Relaxed structures: Pnna BiTaO4(010) on P21 HfZrO4(10-2) [ferroelectric hafnia (210)]

2 cells of BiTaO4(010) on 1 of HfZrO4(10-2), with [001] along [010]; the film is strained by +2.0% and +0.8% in the plane and −1.1% along its normal. The learned potential PET-MAD placed the film on the substrate, for up to three pairs of terminations. DFT then relaxed up to 6 Å on each side of the interface, with the rest of the substrate held and the rest of the film rigid, and the same atoms of each slab alone.

The interface (16 Bi, 16 Hf, 128 O, 16 Ta and 16 Zr atoms), relaxed in r2SCAN+rVV10:
192
Lattice="5.0603 0 0 0 11.3616 0 0 0 56" pbc="T T F"
O 1.368 4.872 7.371
O 1.587 10.679 7.413
Zr 2.374 6.415 8.047
Hf 0.441 0.662 8.238
O 1.16 8.015 8.193
O 1.599 2.275 8.363
O 4.154 2.334 8.442
O 3.64 8.148 8.361
Zr 0.257 3.958 8.8
O 4.137 5.685 8.761
Hf 2.388 9.625 8.921
O 4.069 10.917 9.109
Hf 4.942 7.504 9.783
O 1.514 0.152 9.921
O 1.582 6.122 9.873
Zr 2.731 2.023 10.059
O 1.373 3.62 10.506
O 1.186 8.995 10.609
O 3.886 3.712 10.703
O 3.704 9.056 10.802
O 4.38 1.262 11.123
Zr 4.965 10.682 11.159
O 4.27 6.402 11.413
Hf 2.571 5.185 11.459
O 1.856 1.8 12.154
Hf 0.066 2.923 12.211
O 1.8 6.89 12.498
Zr 2.492 8.789 12.493
O 1.254 10.521 12.819
O 1.252 4.476 12.982
O 3.782 10.608 12.965
O 3.784 4.562 13.129
Zr 5.04 6.275 13.447
O 4.362 8.197 13.416
Hf 2.516 0.738 13.748
O 4.335 1.874 13.745
O 1.805 8.74 14.53
Hf 5.046 9.876 14.527
Zr 2.51 4.338 14.828
O 1.832 2.416 14.858
O 1.254 6.051 15.146
O 1.252 0.006 15.309
O 3.782 6.138 15.292
O 3.784 0.092 15.456
O 4.362 3.728 15.744
Zr 5.04 1.806 15.774
Hf 2.516 7.629 16.075
O 4.335 8.765 16.072
O 1.805 4.27 16.857
Hf 5.046 5.406 16.854
O 1.832 9.308 17.185
Zr 2.51 11.23 17.155
O 1.254 1.581 17.473
O 3.782 1.668 17.619
O 1.252 6.898 17.637
O 3.784 6.984 17.783
Zr 5.04 8.697 18.101
O 4.362 10.619 18.071
Hf 2.516 3.16 18.402
O 4.335 4.296 18.399
Hf 5.046 0.936 19.181
O 1.805 11.162 19.184
O 1.832 4.838 19.512
Zr 2.51 6.76 19.482
O 1.254 8.473 19.8
O 3.782 8.56 19.947
O 1.252 2.428 19.964
O 3.777 2.516 20.111
Zr 5.044 4.247 20.408
O 4.37 6.16 20.364
Hf 2.529 10.08 20.741
O 4.335 11.204 20.75
O 1.773 6.663 21.52
Hf 0.019 7.85 21.49
Zr 2.512 2.275 21.78
O 1.808 0.389 21.889
O 1.243 3.915 22.094
O 3.748 4.115 22.212
O 1.272 9.339 22.285
O 3.797 9.486 22.509
O 4.332 1.684 22.72
Zr 0.005 11.154 22.862
O 4.275 6.789 22.983
Hf 2.541 5.583 23.095
Hf 4.992 3.409 23.741
O 1.744 2.184 23.973
O 1.829 7.341 24.209
Zr 2.607 9.226 24.165
O 1.215 4.859 24.452
O 1.216 10.728 24.562
O 3.84 4.966 24.731
O 3.686 11.125 24.726
Zr 0.048 6.6 24.94
O 4.294 8.452 25.092
O 4.315 2.332 25.387
Hf 2.533 1.333 25.532
Bi 0.073 10.078 26.388
Bi 0.086 3.885 26.837
O 2.178 9.31 26.849
O 0.618 6.343 26.89
O 1.148 0.736 27.031
O 2.239 3.111 27.011
O 3.797 5.17 28.324
O 4.25 8.189 28.267
O 3.861 10.998 28.301
O 4.378 2.46 28.375
Ta 0.2 6.694 28.739
Ta 2.724 9.428 28.696
Ta 0.339 0.888 28.849
Ta 2.695 3.699 28.85
O 1.198 4.812 29.166
O 1.721 7.718 29.276
O 1.267 10.532 29.346
O 1.787 1.993 29.515
O 4.537 6.451 30.592
O 3.491 9.295 30.608
O 4.587 0.796 30.66
O 3.465 3.637 30.672
Bi 2.897 1.657 31.729
Bi 0.079 4.497 31.723
Bi 2.897 7.337 31.729
Bi 0.079 10.178 31.723
O 4.476 2.575 32.858
O 3.559 5.416 32.856
O 4.476 8.256 32.858
O 3.559 11.097 32.856
O 1.514 1.001 33.996
O 1.464 3.841 33.996
O 1.514 6.682 33.996
O 1.464 9.522 33.996
Ta 0.223 2.22 34.63
Ta 2.754 5.061 34.633
Ta 0.223 7.901 34.63
Ta 2.754 10.742 34.633
O 3.97 1.024 35.269
O 4.068 3.864 35.27
O 3.97 6.705 35.269
O 4.068 9.545 35.27
O 1.032 2.569 36.408
O 1.943 5.405 36.407
O 1.032 8.25 36.408
O 1.943 11.086 36.407
Bi 2.606 1.644 37.541
Bi 0.367 4.479 37.534
Bi 2.606 7.325 37.541
Bi 0.367 10.16 37.534
O 1.031 0.722 38.669
O 1.948 3.567 38.666
O 1.031 6.403 38.669
O 1.948 9.248 38.666
O 3.984 2.289 39.806
O 4.048 5.133 39.809
O 3.984 7.97 39.806
O 4.048 10.814 39.809
Ta 0.222 1.076 40.442
Ta 2.752 3.917 40.444
Ta 0.222 6.757 40.442
Ta 2.752 9.597 40.444
O 1.525 2.284 41.079
O 1.446 5.121 41.082
O 1.525 7.965 41.079
O 1.446 10.802 41.082
O 4.475 0.734 42.222
O 3.564 3.567 42.219
O 4.475 6.415 42.222
O 3.564 9.248 42.219
Bi 0.079 4.497 43.348
Bi 0.079 10.178 43.348
Bi 2.897 1.657 43.353
Bi 2.897 7.337 43.353
O 4.505 2.56 44.427
O 4.505 8.241 44.427
O 3.596 5.423 44.531
O 3.596 11.104 44.531
O 1.426 0.885 45.585
O 1.479 3.784 45.572
O 1.426 6.566 45.585
O 1.479 9.464 45.572
Ta 0.326 2.281 46.207
Ta 0.326 7.962 46.207
Ta 2.759 5.008 46.294
Ta 2.759 10.689 46.294
O 3.913 1.1 46.839
O 4.015 3.751 46.833
O 3.913 6.781 46.839
O 4.015 9.432 46.833
O 1.161 2.416 47.947
O 1.161 8.096 47.947
O 2.151 5.408 48.093
O 2.151 11.089 48.093
Bi 2.894 1.578 48.633
Bi 2.894 7.258 48.633

The strained slab of Pnna BiTaO4(010) alone (16 Bi, 64 O and 16 Ta atoms), relaxed in r2SCAN+rVV10:
96
Lattice="5.0603 0 0 0 11.3616 0 0 0 35.84" pbc="T T F"
Bi 0.002 4.289 6.957
Bi 0.002 9.97 6.957
O 0.806 0.541 7.381
O 0.806 6.222 7.381
O 1.87 3.6 7.5
O 1.87 9.281 7.501
O 4.235 2.527 8.515
O 4.234 8.208 8.515
O 3.994 5.111 8.64
O 3.994 10.792 8.64
Ta 0.231 1.066 9.114
Ta 0.231 6.747 9.114
Ta 2.633 3.805 9.257
Ta 2.633 9.486 9.257
O 1.646 2.172 9.835
O 1.645 7.853 9.836
O 1.435 5.103 9.86
O 1.435 10.783 9.86
O 4.439 0.738 10.901
O 4.439 6.419 10.901
O 3.548 3.562 11.017
O 3.548 9.243 11.017
Bi 2.901 1.643 12.108
Bi 0.082 4.484 12.103
Bi 2.901 7.324 12.108
Bi 0.082 10.165 12.103
O 4.479 2.562 13.238
O 3.563 5.402 13.236
O 4.479 8.243 13.238
O 3.563 11.083 13.236
O 1.518 0.988 14.376
O 1.468 3.828 14.376
O 1.518 6.668 14.376
O 1.468 9.509 14.376
Ta 0.226 2.207 15.01
Ta 2.758 5.047 15.012
Ta 0.226 7.888 15.01
Ta 2.758 10.728 15.012
O 3.974 1.01 15.649
O 3.974 6.691 15.649
O 4.072 3.851 15.65
O 4.072 9.532 15.65
O 1.035 2.555 16.788
O 1.947 5.392 16.787
O 1.035 8.236 16.788
O 1.947 11.073 16.787
Bi 2.61 1.631 17.921
Bi 0.37 4.466 17.914
Bi 2.61 7.312 17.921
Bi 0.37 10.147 17.914
O 1.034 0.708 19.049
O 1.951 3.554 19.047
O 1.034 6.389 19.049
O 1.951 9.235 19.047
O 3.988 2.276 20.186
O 4.051 5.12 20.189
O 3.988 7.957 20.186
O 4.051 10.801 20.189
Ta 0.226 1.063 20.822
Ta 2.756 3.903 20.824
Ta 0.226 6.744 20.822
Ta 2.756 9.584 20.824
O 1.529 2.271 21.459
O 1.45 5.107 21.462
O 1.529 7.951 21.459
O 1.45 10.788 21.462
O 4.479 0.72 22.602
O 3.567 3.554 22.599
O 4.479 6.401 22.602
O 3.567 9.235 22.599
Bi 2.901 1.643 23.733
Bi 0.082 4.484 23.728
Bi 2.901 7.324 23.733
Bi 0.082 10.165 23.728
O 4.509 2.546 24.807
O 4.509 8.227 24.807
O 3.599 5.41 24.911
O 3.599 11.091 24.911
O 1.43 0.872 25.965
O 1.483 3.77 25.952
O 1.43 6.552 25.965
O 1.483 9.451 25.952
Ta 0.329 2.267 26.587
Ta 0.329 7.948 26.587
Ta 2.763 4.995 26.674
Ta 2.763 10.675 26.674
O 3.917 1.087 27.219
O 4.019 3.738 27.213
O 3.917 6.767 27.219
O 4.019 9.419 27.213
O 1.165 2.402 28.327
O 1.165 8.083 28.327
O 2.155 5.394 28.473
O 2.155 11.075 28.473
Bi 2.898 1.564 29.013
Bi 2.898 7.245 29.013
